Relaxed structures: P63mc MoN(11-20) on P-3m1 CaMg2As2(0001)

2 cells of MoN(11-20) on 7 of CaMg2As2(0001), with [0001] along [5-4-10]; the film is strained by +1.7% and +0.0% in the plane and −0.5% along its normal. The learned potential PET-MAD placed the film on the substrate, for up to three pairs of terminations. DFT then relaxed up to 6 Å on each side of the interface, with the rest of the substrate held and the rest of the film rigid, and the same atoms of each slab alone.

The interface (42 As, 21 Ca, 42 Mg, 80 Mo and 80 N atoms), relaxed in r2SCAN+rVV10:
265
Lattice="-2.1677 11.2638 0 -8.6709 -7.5092 0 0 0 48" pbc="T T F"
Mg -8.674 -2.499 6.66
Mg -4.338 -2.499 6.66
Mg -6.506 1.256 6.66
Mg -2.171 1.256 6.66
Mg -8.674 5.011 6.66
Mg -4.338 5.011 6.66
Mg -2.171 8.765 6.66
As -8.673 -5.003 7.279
As -6.505 -1.248 7.279
As -2.17 -1.248 7.279
As -8.673 2.506 7.279
As -4.337 2.506 7.279
As -6.505 6.261 7.279
As -2.17 6.261 7.279
Ca -8.667 -7.505 9.113
Ca -6.5 -3.75 9.113
Ca -8.667 0.004 9.113
Ca -4.332 0.004 9.113
Ca -6.5 3.759 9.113
Ca -2.164 3.759 9.113
Ca -4.332 7.513 9.113
As -8.671 -2.504 10.861
As -4.335 -2.504 10.861
As -6.503 1.251 10.861
As -2.167 1.251 10.861
As -8.671 5.006 10.861
As -4.335 5.006 10.861
As -2.167 8.76 10.861
Mg -8.671 -5.006 11.679
Mg -6.503 -1.251 11.679
Mg -2.168 -1.251 11.679
Mg -8.671 2.503 11.679
Mg -4.335 2.503 11.679
Mg -6.503 6.258 11.679
Mg -2.168 6.258 11.679
Mg -8.671 -2.503 13.581
Mg -4.335 -2.503 13.581
Mg -6.503 1.252 13.581
Mg -2.168 1.252 13.581
Mg -8.671 5.006 13.581
Mg -4.335 5.006 13.581
Mg -2.168 8.761 13.581
As -8.671 -5.006 14.4
As -6.503 -1.251 14.4
As -2.168 -1.251 14.4
As -8.671 2.503 14.4
As -4.335 2.503 14.4
As -6.503 6.258 14.4
As -2.168 6.258 14.4
Ca -6.503 -3.755 16.18
Ca -8.671 0 16.18
Ca -4.335 0 16.18
Ca 0 0 16.18
Ca -6.503 3.755 16.18
Ca -2.168 3.755 16.18
Ca -4.335 7.509 16.18
As -8.671 -2.503 17.96
As -4.335 -2.503 17.96
As -6.503 1.252 17.96
As -2.168 1.252 17.96
As -8.671 5.006 17.96
As -4.335 5.006 17.96
As -2.168 8.761 17.96
Mg -8.671 -5.006 18.779
Mg -6.503 -1.251 18.779
Mg -2.168 -1.251 18.779
Mg -8.671 2.503 18.779
Mg -4.335 2.503 18.779
Mg -6.503 6.258 18.779
Mg -2.168 6.258 18.779
Mg -8.671 -2.503 20.681
Mg -4.335 -2.503 20.681
Mg -6.503 1.252 20.681
Mg -2.168 1.252 20.681
Mg -8.671 5.006 20.681
Mg -4.335 5.006 20.681
Mg -2.168 8.761 20.681
As -8.678 -5.015 21.45
As -6.479 -1.266 21.456
As -2.152 -1.278 21.512
As -8.672 2.491 21.504
As -4.335 2.516 21.467
As -2.182 6.272 21.533
As -6.531 6.281 21.588
Ca -6.751 -3.671 23.126
Ca -4.176 0.036 23.236
Ca -2.13 3.779 23.222
Ca -8.655 -7.475 23.257
Ca -8.531 -0.158 23.323
Ca -6.486 3.662 23.273
Ca -4.353 7.548 23.457
As -2.185 1.509 24.832
As -6.186 0.748 24.968
As -8.628 -2.592 25.08
As -1.965 8.771 25.118
As -8.809 4.664 25.23
As -4.821 5.078 25.251
Mg -7.086 6.588 25.45
Mg -8.081 2.056 25.664
Mg -1.922 -0.76 25.792
Mg -2.207 5.987 25.792
As -3.991 -2.306 25.888
Mg -4.383 2.397 26.141
Mg -8.817 -5.002 26.179
Mg -6.719 -1.464 26.661
N -0.926 -0.614 27.539
Mo -9.729 3.188 27.489
Mo -7.212 4.643 27.516
N -3.072 6.424 27.549
N -7.348 6.749 27.505
Mo -5.171 6.766 27.457
N -7.564 2.636 27.555
Mo -2.853 8.447 27.563
Mo -4.559 -2.866 28.712
N -6.712 -2.336 28.671
N -5.574 5.116 28.739
N -4.592 8.369 28.718
Mo -0.263 1.027 28.818
N -9.936 1.477 28.771
Mo -5.793 3.002 28.847
N -8.922 4.635 28.753
Mo -6.858 -4.457 28.875
N -5.725 0.88 28.877
N -2.345 1.365 28.899
N -1.384 4.651 28.903
Mo -3.42 4.767 28.934
Mo -1.484 6.8 28.877
Mo -2.454 -0.685 28.969
Mo -7.749 1.064 28.969
Mo -8.32 -2.753 30.04
N -4.184 -1.171 30.122
Mo -3.993 0.998 30.092
Mo -5.231 6.73 30.113
N -8.496 -4.889 30.161
N -5.199 -4.26 30.179
Mo -6.297 -0.703 30.198
N -8.452 -0.555 30.159
Mo -9.578 3.01 30.167
Mo -1.96 3.045 30.223
N -4.128 3.18 30.158
Mo -7.341 4.794 30.19
N -3.077 6.389 30.231
Mo -3.012 8.557 30.221
N -0.899 -0.577 30.275
N -7.46 2.64 30.265
Mo -6.875 -4.461 31.59
Mo -4.559 -2.761 31.56
N -6.765 -2.339 31.563
Mo -2.571 -0.715 31.608
N -5.638 0.857 31.602
Mo -7.834 1.017 31.611
Mo -0.213 0.998 31.602
N -2.437 1.417 31.616
N -9.959 1.472 31.604
Mo -5.784 3.063 31.587
N -8.921 4.587 31.607
N -1.292 4.616 31.61
Mo -3.484 4.757 31.581
N -5.616 5.234 31.596
Mo -1.428 6.805 31.601
N -4.599 8.325 31.604
Mo -6.332 -0.7 32.936
N -8.533 -4.928 33.018
N -5.221 -4.293 33.01
N -4.198 -1.173 33.018
N -8.513 -0.579 33.024
N -0.885 -0.539 33.01
N -7.404 2.614 33.025
Mo -1.996 3.064 32.956
N -4.178 3.176 33.024
Mo -7.237 4.752 32.98
N -3.069 6.369 33.025
Mo -2.905 8.502 32.99
Mo -8.325 -2.756 33.075
Mo -3.989 0.998 33.075
Mo -9.569 3.086 33.074
Mo -5.234 6.84 33.074
Mo -6.89 -4.457 34.4
N -6.683 -2.284 34.443
Mo -2.555 -0.703 34.4
N -5.692 0.806 34.446
Mo -7.843 0.954 34.394
N -10.012 1.425 34.442
N -2.347 1.471 34.443
N -8.874 4.624 34.444
N -1.356 4.561 34.446
Mo -3.507 4.709 34.394
N -5.677 5.179 34.442
N -4.538 8.379 34.444
Mo -4.551 -2.783 34.488
Mo -0.215 0.971 34.488
Mo -5.852 3.035 34.493
Mo -1.516 6.79 34.493
Mo -8.31 -2.752 35.812
Mo -3.974 1.002 35.812
Mo -9.576 3.071 35.816
Mo -5.241 6.826 35.816
N -8.488 -4.895 35.876
N -5.262 -4.333 35.876
N -4.153 -1.14 35.876
Mo -6.318 -0.669 35.925
N -0.926 -0.579 35.876
N -8.472 -0.539 35.861
N -7.449 2.581 35.869
Mo -1.982 3.086 35.925
N -4.137 3.216 35.861
Mo -7.241 4.753 35.926
N -3.114 6.336 35.869
Mo -2.905 8.508 35.926
Mo -6.921 -4.469 37.321
Mo -4.592 -2.742 37.256
N -6.773 -2.333 37.277
Mo -2.586 -0.714 37.321
N -5.639 0.845 37.274
Mo -7.813 0.96 37.311
Mo -0.257 1.012 37.256
N -2.438 1.422 37.277
N -9.964 1.455 37.291
Mo -5.778 3.026 37.251
N -8.934 4.568 37.295
N -1.304 4.6 37.274
Mo -3.478 4.715 37.311
N -5.629 5.21 37.291
Mo -1.442 6.781 37.251
N -4.599 8.323 37.295
N -5.192 -4.299 38.661
Mo -6.31 -0.702 38.711
N -0.856 -0.545 38.661
N -7.404 2.631 38.662
Mo -9.537 3.027 38.714
Mo -1.974 3.052 38.711
Mo -7.274 4.802 38.68
N -3.069 6.385 38.662
Mo -5.202 6.782 38.714
Mo -2.938 8.556 38.68
N -8.497 -4.894 38.792
N -4.162 -1.139 38.792
N -8.45 -0.551 38.79
N -4.115 3.203 38.79
Mo -8.327 -2.753 38.856
Mo -3.991 1.001 38.856
Mo -6.724 -4.48 39.991
Mo -4.642 -2.829 40.028
N -6.684 -2.392 40.007
Mo -2.389 -0.725 39.991
N -5.718 0.89 39.997
Mo -0.306 0.926 40.028
Mo -7.786 1.15 39.993
N -2.349 1.363 40.007
Mo -5.86 2.977 40.012
N -1.383 4.644 39.997
Mo -3.451 4.905 39.993
Mo -1.524 6.731 40.012
N -9.938 1.344 40.173
N -8.997 4.632 40.179
N -5.602 5.099 40.173
N -4.661 8.386 40.179
Mo -9.618 3.005 41.288
Mo -7.299 4.709 41.294
Mo -5.283 6.76 41.288
Mo -2.963 8.464 41.294
N -5.14 -4.389 41.41
N -0.804 -0.635 41.41
N -7.466 2.692 41.403
N -3.131 6.447 41.403

The strained slab of P63mc MoN(11-20) alone (80 Mo and 80 N atoms), relaxed in r2SCAN+rVV10:
160
Lattice="-2.1677 11.2638 0 -8.6709 -7.5092 0 0 0 28" pbc="T T F"
N -5.149 -4.38 7.034
N -0.814 -0.625 7.034
N -7.484 2.691 7.03
N -3.149 6.446 7.03
Mo -9.733 2.973 7.13
Mo -7.314 4.594 7.137
Mo -5.397 6.728 7.13
Mo -2.979 8.348 7.137
N -9.029 4.667 8.201
N -4.694 8.421 8.201
N -9.931 1.339 8.264
N -5.596 5.093 8.264
Mo -6.77 -4.468 8.432
Mo -4.649 -2.81 8.432
N -6.726 -2.386 8.433
Mo -2.434 -0.713 8.432
N -5.736 0.861 8.445
Mo -0.314 0.945 8.432
Mo -7.788 1.104 8.435
N -2.39 1.369 8.433
Mo -5.84 2.972 8.444
N -1.4 4.615 8.445
Mo -3.452 4.858 8.435
Mo -1.505 6.727 8.444
Mo -8.354 -2.763 9.618
Mo -4.019 0.992 9.618
N -8.514 -4.9 9.684
N -4.178 -1.145 9.684
N -8.47 -0.561 9.682
Mo -9.579 2.992 9.702
N -4.135 3.194 9.683
Mo -7.335 4.783 9.741
Mo -5.243 6.747 9.702
Mo -3 8.538 9.741
N -5.225 -4.314 9.76
Mo -6.322 -0.722 9.752
N -0.89 -0.56 9.76
N -7.444 2.618 9.759
Mo -1.987 3.033 9.752
N -3.109 6.372 9.759
Mo -6.907 -4.474 11.136
Mo -4.584 -2.744 11.133
Mo -2.571 -0.72 11.136
Mo -7.84 0.98 11.134
Mo -0.249 1.011 11.133
N -9.992 1.454 11.143
Mo -5.793 3.027 11.142
N -8.948 4.553 11.141
Mo -3.505 4.735 11.134
N -5.657 5.209 11.143
Mo -1.457 6.782 11.142
N -4.613 8.308 11.141
N -6.803 -2.353 11.156
N -5.661 0.842 11.158
N -2.467 1.402 11.156
N -1.326 4.597 11.158
Mo -6.347 -0.712 12.5
Mo -2.012 3.042 12.5
N -8.552 -4.941 12.568
N -5.239 -4.306 12.561
Mo -8.343 -2.769 12.626
N -4.216 -1.186 12.568
N -8.532 -0.592 12.575
N -0.903 -0.551 12.561
Mo -4.008 0.986 12.626
N -7.423 2.601 12.576
Mo -9.587 3.073 12.625
N -4.196 3.163 12.575
Mo -7.26 4.735 12.556
N -3.087 6.356 12.576
Mo -5.252 6.828 12.625
Mo -2.924 8.49 12.556
Mo -7.861 0.942 13.945
Mo -3.526 4.696 13.945
Mo -6.909 -4.47 13.95
Mo -4.569 -2.796 14.039
N -6.701 -2.296 13.994
Mo -2.573 -0.715 13.95
N -5.71 0.794 13.997
Mo -0.234 0.959 14.039
N -10.03 1.412 13.993
N -2.365 1.458 13.994
Mo -5.87 3.023 14.044
N -1.375 4.548 13.997
N -8.892 4.611 13.994
N -5.695 5.167 13.993
Mo -1.535 6.777 14.044
N -4.556 8.366 13.994
N -8.506 -4.908 15.427
N -5.28 -4.346 15.426
Mo -8.328 -2.765 15.363
N -4.171 -1.153 15.427
N -8.49 -0.551 15.412
N -0.945 -0.592 15.426
Mo -3.993 0.99 15.363
N -7.468 2.568 15.42
Mo -9.595 3.058 15.367
N -4.155 3.203 15.412
N -3.132 6.323 15.42
Mo -5.259 6.813 15.367
Mo -6.336 -0.681 15.476
Mo -2 3.073 15.476
Mo -7.259 4.74 15.477
Mo -2.924 8.495 15.477
Mo -4.611 -2.755 16.807
N -6.791 -2.346 16.828
N -5.657 0.832 16.825
Mo -0.275 1 16.807
N -9.982 1.443 16.842
N -2.456 1.409 16.828
Mo -5.796 3.014 16.802
N -8.953 4.555 16.845
N -1.322 4.587 16.825
N -5.647 5.197 16.842
Mo -1.461 6.768 16.802
N -4.617 8.31 16.845
Mo -6.939 -4.481 16.872
Mo -2.604 -0.727 16.872
Mo -7.832 0.947 16.862
Mo -3.496 4.702 16.862
N -5.21 -4.312 18.212
N -0.875 -0.557 18.212
N -7.422 2.618 18.213
Mo -7.292 4.789 18.231
N -3.087 6.373 18.213
Mo -2.957 8.544 18.231
N -8.515 -4.907 18.343
N -4.18 -1.152 18.343
Mo -6.328 -0.715 18.261
N -8.468 -0.564 18.341
Mo -9.556 3.015 18.265
Mo -1.993 3.039 18.261
N -4.133 3.19 18.341
Mo -5.22 6.769 18.265
Mo -8.345 -2.766 18.407
Mo -4.01 0.988 18.407
Mo -6.743 -4.493 19.542
Mo -2.407 -0.738 19.542
N -5.736 0.877 19.548
Mo -7.804 1.137 19.544
N -1.401 4.632 19.548
Mo -3.469 4.892 19.544
Mo -4.66 -2.841 19.578
N -6.702 -2.405 19.558
Mo -0.324 0.913 19.578
N -2.367 1.35 19.558
Mo -5.878 2.964 19.563
Mo -1.543 6.719 19.563
N -9.956 1.331 19.724
N -9.015 4.619 19.73
N -5.62 5.086 19.724
N -4.679 8.373 19.73
Mo -9.636 2.992 20.839
Mo -7.317 4.696 20.845
Mo -5.301 6.747 20.839
Mo -2.982 8.451 20.845
N -5.158 -4.402 20.961
N -0.823 -0.647 20.961
N -7.484 2.679 20.954
N -3.149 6.434 20.954
